Relaxed structures: P63/mmc Ti2AlN(0001) on P212121 Ag2SiO3(010)

12 cells of Ti2AlN(0001) on 2 of Ag2SiO3(010), with [1-210] along [100]; the film is strained by +2.0% and −3.4% in the plane and +0.5% along its normal. The learned potential PET-MAD placed the film on the substrate, for up to three pairs of terminations. DFT then relaxed up to 6 Å on each side of the interface, with the rest of the substrate held and the rest of the film rigid, and the same atoms of each slab alone.

The interface (56 Ag, 24 Al, 24 N, 84 O, 28 Si and 48 Ti atoms), relaxed in r2SCAN+rVV10:
264
Lattice="9.102 0 0 0 9.9527 0 0 0 51.2" pbc="T T F"
O 0.232 5.707 6.702
O 4.783 5.707 6.702
Ag 1.977 6.806 7.026
Ag 6.528 6.806 7.026
Si 4.211 5.603 8.186
Si 8.762 5.603 8.186
O 3.061 4.461 8.398
O 7.612 4.461 8.398
O 3.551 7.104 8.522
O 8.102 7.104 8.522
Ag 0.621 8.758 8.481
Ag 5.172 8.758 8.481
O 0.782 5.334 9.374
O 5.333 5.334 9.374
O 1.323 2.733 9.527
O 5.875 2.733 9.527
Si 1.981 4.207 9.605
Si 6.532 4.207 9.605
Ag 2.672 1.148 9.735
Ag 7.223 1.148 9.735
Ag 2.323 7.495 10.232
Ag 6.874 7.495 10.232
O 4.138 9.669 10.242
O 8.689 9.669 10.242
O 2.632 4.495 11.062
O 7.183 4.495 11.062
Ag 4.448 2.779 11.278
Ag 8.999 2.779 11.278
Ag 4.122 5.961 11.648
Ag 8.673 5.961 11.648
Si 0.222 9.335 11.683
Si 4.773 9.335 11.683
O 0.863 7.844 11.781
O 5.414 7.844 11.781
O 1.373 0.5 12.033
O 5.924 0.5 12.033
O 3.651 9.441 12.879
O 8.202 9.441 12.879
O 3.203 2.099 13.127
O 7.754 2.099 13.127
Si 2.507 0.63 13.215
Si 7.058 0.63 13.215
Ag 1.829 3.807 13.27
Ag 6.38 3.807 13.27
Ag 2.177 7.178 13.535
Ag 6.728 7.178 13.535
O 0.414 5.338 13.739
O 4.965 5.338 13.739
O 1.861 0.361 14.658
O 6.412 0.361 14.658
Ag 0.098 2.202 14.862
Ag 4.649 2.202 14.862
Ag 0.446 8.783 15.127
Ag 4.997 8.783 15.127
Si 4.32 5.606 15.182
Si 8.871 5.606 15.182
O 3.623 7.075 15.27
O 8.174 7.075 15.27
O 3.176 4.465 15.519
O 7.727 4.465 15.519
O 0.9 5.488 16.377
O 5.451 5.488 16.377
O 1.348 2.877 16.626
O 5.899 2.877 16.626
Si 2.044 4.346 16.714
Si 6.595 4.346 16.714
Ag 2.722 1.169 16.768
Ag 7.273 1.169 16.768
Ag 2.374 7.751 17.034
Ag 6.925 7.751 17.034
O 4.137 9.591 17.238
O 8.688 9.591 17.238
O 2.69 4.615 18.157
O 7.241 4.615 18.157
Ag 4.453 2.774 18.36
Ag 9.004 2.774 18.36
Ag 4.105 6.146 18.626
Ag 8.656 6.146 18.626
Si 0.231 9.322 18.681
Si 4.782 9.322 18.681
O 0.928 7.854 18.769
O 5.479 7.854 18.769
O 1.375 0.512 19.017
O 5.926 0.512 19.017
O 3.651 9.441 19.876
O 8.202 9.441 19.876
O 3.203 2.099 20.125
O 7.754 2.099 20.125
Si 2.507 0.63 20.213
Si 7.058 0.63 20.213
Ag 1.829 3.807 20.267
Ag 6.38 3.807 20.267
Ag 2.177 7.178 20.533
Ag 6.728 7.178 20.533
O 0.414 5.338 20.737
O 4.965 5.338 20.737
O 1.861 0.361 21.655
O 6.412 0.361 21.655
Ag 0.098 2.202 21.859
Ag 4.649 2.202 21.859
Ag 0.446 8.783 22.125
Ag 4.997 8.783 22.125
Si 4.32 5.606 22.18
Si 8.871 5.606 22.18
O 3.623 7.075 22.267
O 8.174 7.075 22.267
O 3.176 4.465 22.516
O 7.727 4.465 22.516
O 0.9 5.488 23.375
O 5.451 5.488 23.375
O 1.348 2.877 23.623
O 5.899 2.877 23.623
Si 2.044 4.346 23.711
Si 6.595 4.346 23.711
Ag 2.722 1.169 23.766
Ag 7.273 1.169 23.766
Ag 2.374 7.751 24.032
Ag 6.925 7.751 24.032
O 4.137 9.591 24.236
O 8.688 9.591 24.236
O 2.69 4.615 25.154
O 7.241 4.615 25.154
Ag 4.453 2.774 25.358
Ag 9.004 2.774 25.358
Ag 4.105 6.146 25.624
Ag 8.656 6.146 25.624
Si 0.231 9.322 25.678
Si 4.782 9.322 25.678
O 0.928 7.854 25.766
O 5.479 7.854 25.766
O 1.378 0.504 26.029
O 5.936 0.517 25.985
O 3.667 9.435 26.888
O 8.217 9.44 26.885
O 3.191 2.088 27.113
O 7.752 2.079 27.143
Si 2.526 0.613 27.2
Si 7.052 0.609 27.199
Ag 1.893 3.813 27.218
Ag 6.309 3.664 27.252
Ag 2.245 7.23 27.49
O 4.587 4.805 27.648
O 0.44 5.287 27.653
Ag 5.854 7.882 28.271
O 6.34 0.251 28.59
O 1.886 0.34 28.664
Ag 0.324 2.146 28.709
Ag 4.561 2.091 28.959
Si 8.771 5.642 28.994
O 7.902 6.986 28.998
Si 4.24 5.382 29.087
O 3.788 6.932 29.095
Ag 0.375 8.709 29.143
O 7.874 4.288 29.477
O 3.01 4.447 29.743
O 5.462 5.163 30.171
O 0.751 5.807 30.24
Si 6.779 4.398 30.662
Ag 5.95 0.647 30.771
Ag 2.751 0.855 30.804
Si 1.959 4.965 30.839
Ag 7.351 8.214 30.936
Ag 4.316 8.33 30.886
Ag 8.868 0.791 30.985
O 6.371 3.099 31.584
O 1.391 3.789 31.86
O 7.427 5.252 31.914
O 2.732 5.931 31.947
Ti 1.33 1.934 33.099
Ti 4.384 1.877 33.095
Ti 7.327 1.872 33.096
Ti 5.917 4.361 33.221
Ti 8.916 4.424 33.223
Ti 4.302 6.794 33.192
Ti 7.399 6.789 33.248
Ti 1.331 6.885 33.205
Ti 5.85 9.283 33.161
Ti 8.911 9.294 33.182
Ti 2.818 9.37 33.165
Ti 2.877 4.356 33.302
N 1.309 0.222 34.286
N 4.346 0.206 34.28
N 7.384 0.193 34.281
N 2.845 2.66 34.334
N 5.868 2.681 34.336
N 8.891 2.7 34.27
N 5.868 7.638 34.336
N 2.832 7.662 34.33
N 1.327 5.188 34.385
N 4.378 5.174 34.404
N 8.889 7.664 34.373
N 7.377 5.173 34.469
Ti 2.822 1.009 35.478
Ti 5.865 1.003 35.475
Ti 8.9 1.028 35.455
Ti 1.308 3.487 35.509
Ti 4.351 3.482 35.508
Ti 7.395 3.477 35.515
Ti 2.832 6.008 35.538
Ti 5.853 6.01 35.55
Ti 1.314 8.506 35.505
Ti 4.35 8.489 35.486
Ti 7.375 8.502 35.504
Ti 8.914 6.009 35.557
Al 1.313 1.805 37.755
Al 4.347 1.805 37.755
Al 7.381 1.805 37.755
Al 2.83 4.293 37.755
Al 5.864 4.293 37.755
Al 8.898 4.293 37.755
Al 1.313 6.781 37.755
Al 4.347 6.781 37.755
Al 7.381 6.781 37.755
Al 2.83 9.269 37.755
Al 5.864 9.269 37.755
Al 8.898 9.269 37.755
Ti 2.832 0.994 39.967
Ti 5.865 0.994 39.967
Ti 8.899 0.994 39.967
Ti 1.315 3.482 39.967
Ti 4.348 3.482 39.967
Ti 7.383 3.482 39.967
Ti 2.832 5.97 39.967
Ti 5.865 5.97 39.967
Ti 8.899 5.97 39.967
Ti 1.315 8.459 39.967
Ti 4.348 8.459 39.967
Ti 7.383 8.459 39.967
N 1.316 0.174 41.138
N 4.35 0.174 41.138
N 7.384 0.174 41.138
N 2.833 2.662 41.138
N 5.867 2.662 41.138
N 8.901 2.662 41.138
N 1.316 5.15 41.138
N 4.35 5.15 41.138
N 7.384 5.15 41.138
N 2.833 7.638 41.138
N 5.867 7.638 41.138
N 8.901 7.638 41.138
Ti 1.317 1.84 42.312
Ti 4.351 1.84 42.312
Ti 7.386 1.84 42.312
Ti 2.835 4.329 42.312
Ti 5.869 4.329 42.312
Ti 8.902 4.329 42.312
Ti 1.317 6.817 42.312
Ti 4.351 6.817 42.312
Ti 7.386 6.817 42.312
Ti 2.835 9.305 42.312
Ti 5.869 9.305 42.312
Ti 8.902 9.305 42.312
Al 2.841 1.042 44.55
Al 5.875 1.042 44.55
Al 8.909 1.042 44.55
Al 1.324 3.53 44.55
Al 4.358 3.53 44.55
Al 7.392 3.53 44.55
Al 2.841 6.018 44.55
Al 5.875 6.018 44.55
Al 8.909 6.018 44.55
Al 1.324 8.506 44.55
Al 4.358 8.506 44.55
Al 7.392 8.506 44.55

The strained slab of P63/mmc Ti2AlN(0001) alone (24 Al, 24 N and 48 Ti atoms), relaxed in r2SCAN+rVV10:
96
Lattice="9.102 0 0 0 9.9527 0 0 0 25.6" pbc="T T F"
Ti 1.323 1.853 7.122
Ti 4.357 1.853 7.122
Ti 7.391 1.853 7.122
Ti 2.84 4.341 7.122
Ti 5.874 4.341 7.122
Ti 8.908 4.341 7.122
Ti 1.323 6.83 7.122
Ti 4.357 6.83 7.122
Ti 7.391 6.83 7.122
Ti 2.84 9.318 7.122
Ti 5.874 9.318 7.122
Ti 8.908 9.318 7.122
N 1.323 0.19 8.265
N 4.357 0.19 8.265
N 7.391 0.19 8.265
N 2.84 2.678 8.265
N 5.874 2.678 8.265
N 8.908 2.678 8.265
N 1.323 5.166 8.265
N 4.357 5.166 8.265
N 7.391 5.166 8.265
N 2.84 7.654 8.265
N 5.874 7.654 8.265
N 8.908 7.654 8.265
Ti 2.84 1.015 9.436
Ti 5.873 1.015 9.436
Ti 8.908 1.015 9.436
Ti 1.323 3.504 9.436
Ti 4.356 3.504 9.436
Ti 7.391 3.504 9.436
Ti 2.84 5.992 9.436
Ti 5.873 5.992 9.436
Ti 8.908 5.992 9.436
Ti 1.323 8.48 9.436
Ti 4.356 8.48 9.436
Ti 7.391 8.48 9.436
Al 1.322 1.806 11.68
Al 4.356 1.806 11.68
Al 7.39 1.806 11.68
Al 2.839 4.294 11.68
Al 5.873 4.294 11.68
Al 8.907 4.294 11.68
Al 1.322 6.782 11.68
Al 4.356 6.782 11.68
Al 7.39 6.782 11.68
Al 2.839 9.271 11.68
Al 5.873 9.271 11.68
Al 8.907 9.271 11.68
Ti 2.84 0.995 13.892
Ti 5.874 0.995 13.892
Ti 8.908 0.995 13.892
Ti 1.323 3.483 13.892
Ti 4.357 3.483 13.892
Ti 7.391 3.483 13.892
Ti 2.84 5.971 13.892
Ti 5.874 5.971 13.892
Ti 8.908 5.971 13.892
Ti 1.323 8.46 13.892
Ti 4.357 8.46 13.892
Ti 7.391 8.46 13.892
N 1.325 0.175 15.063
N 4.359 0.175 15.063
N 7.393 0.175 15.063
N 2.842 2.663 15.063
N 5.876 2.663 15.063
N 8.91 2.663 15.063
N 1.325 5.151 15.063
N 4.359 5.151 15.063
N 7.393 5.151 15.063
N 2.842 7.639 15.063
N 5.876 7.639 15.063
N 8.91 7.639 15.063
Ti 1.326 1.841 16.238
Ti 4.36 1.841 16.238
Ti 7.394 1.841 16.238
Ti 2.843 4.33 16.238
Ti 5.877 4.33 16.238
Ti 8.911 4.33 16.238
Ti 1.326 6.818 16.238
Ti 4.36 6.818 16.238
Ti 7.394 6.818 16.238
Ti 2.843 9.306 16.238
Ti 5.877 9.306 16.238
Ti 8.911 9.306 16.238
Al 2.849 1.043 18.475
Al 5.883 1.043 18.475
Al 8.917 1.043 18.475
Al 1.332 3.531 18.475
Al 4.366 3.531 18.475
Al 7.4 3.531 18.475
Al 2.849 6.019 18.475
Al 5.883 6.019 18.475
Al 8.917 6.019 18.475
Al 1.332 8.507 18.475
Al 4.366 8.507 18.475
Al 7.4 8.507 18.475
